Relaxed structures from a DFT study of these cases:
- the reaction Co* + 4 PF3(g) → Co(PF3)4(g) at the added Co atom (originally bonded to 3 Co) on Co(0001) with an adatom
- the etch reaction Co(s) + 4 PF3(g) → Co(PF3)4(g) of bulk Co (P63/mmc)
- the added Co atom (originally bonded to 3 Co) carrying 3 PF3 on Co(0001) with an adatom

They can include metastable forms and reference structures, such as a clean host or a free molecule. Learned potentials proposed many of the starting structures, and made any amorphous part.

A slab (76 Co, 12 F and 4 P atoms, net moment 131.2 μB), relaxed in r2SCAN+rVV10 with the first 25 atoms held:
92
Lattice="12.3167 0 0 6.1583 10.6666 0 0 0 25" pbc="T T F"
Co 0 0 6
Co 2.463 0 6
Co 4.927 0 6
Co 7.39 0 6
Co 9.853 0 6
Co 1.232 2.133 6
Co 3.695 2.133 6
Co 6.158 2.133 6
Co 8.622 2.133 6
Co 11.085 2.133 6
Co 2.463 4.267 6
Co 4.927 4.267 6
Co 7.39 4.267 6
Co 9.853 4.267 6
Co 12.317 4.267 6
Co 3.695 6.4 6
Co 6.158 6.4 6
Co 8.622 6.4 6
Co 11.085 6.4 6
Co 13.548 6.4 6
Co 4.927 8.533 6
Co 7.39 8.533 6
Co 9.853 8.533 6
Co 12.317 8.533 6
Co 14.78 8.533 6
Co 7.396 1.428 7.935
Co 9.853 1.424 7.927
Co 12.312 1.427 7.93
Co 6.141 3.542 7.939
Co 13.565 3.543 7.941
Co 6.162 7.835 7.922
Co 13.559 7.831 7.924
Co 9.857 9.959 7.893
Co 2.485 1.423 7.958
Co 4.906 1.423 7.958
Co 3.696 3.567 7.952
Co 8.624 3.571 7.954
Co 11.084 3.571 7.955
Co 4.922 5.7 7.954
Co 7.404 5.719 7.954
Co 9.858 5.704 7.991
Co 12.313 5.716 7.958
Co 14.803 5.702 7.954
Co 8.619 7.815 7.961
Co 11.102 7.814 7.955
Co 16.018 7.81 7.955
Co 7.394 9.952 7.96
Co 12.317 9.952 7.958
Co 14.769 9.975 7.953
Co 17.254 9.976 7.953
Co 2.447 0.022 9.922
Co 4.943 0.024 9.924
Co 1.237 2.133 9.887
Co 6.147 2.133 9.889
Co 8.607 2.075 9.88
Co 11.099 2.076 9.877
Co 3.692 2.184 9.938
Co 4.917 4.293 9.915
Co 7.385 4.278 9.882
Co 12.315 4.281 9.887
Co 14.783 4.292 9.914
Co 6.162 6.388 9.894
Co 13.539 6.386 9.898
Co 4.951 8.508 9.91
Co 14.751 8.511 9.907
Co 9.85 8.634 9.895
Co 6.182 10.63 9.9
Co 13.522 10.635 9.902
Co 16.01 10.592 9.924
Co 16.007 6.409 9.981
Co 7.428 8.481 9.99
Co 12.28 8.484 9.97
Co 9.848 4.206 10.082
Co 8.66 6.384 10.078
Co 11.037 6.387 10.067
P 9.846 3.411 11.985
Co 9.818 7.578 11.966
F 8.679 2.464 12.483
F 11.032 2.503 12.505
F 8.651 10.487 12.626
F 11.024 10.472 12.628
F 7.402 5.543 12.796
F 12.232 5.529 12.805
P 9.831 9.455 12.792
P 8.189 6.885 13.03
P 11.458 6.882 13.014
F 6.938 7.826 13.125
F 12.718 7.814 13.081
F 9.817 4.335 13.26
F 9.829 9.482 14.361
F 8.398 6.688 14.565
F 11.261 6.716 14.555

A molecule (1 Co, 12 F and 4 P atoms, net moment 1 μB), relaxed in r2SCAN+rVV10:
17
pbc="F F F"
Co -0.173 -0.046 0.287
P 1.272 -1.077 1.356
F 1.818 -2.438 0.82
F 0.93 -1.525 2.811
F 2.66 -0.419 1.64
P -1.758 -1.13 -0.494
F -2.855 -1.642 0.491
F -1.493 -2.467 -1.257
F -2.695 -0.486 -1.564
P -0.517 1.938 0.781
F -1.351 2.85 -0.174
F 0.683 2.918 0.974
F -1.279 2.242 2.108
P 0.894 0.242 -1.462
F 1.578 -0.981 -2.145
F 2.119 1.205 -1.456
F 0.168 0.817 -2.716
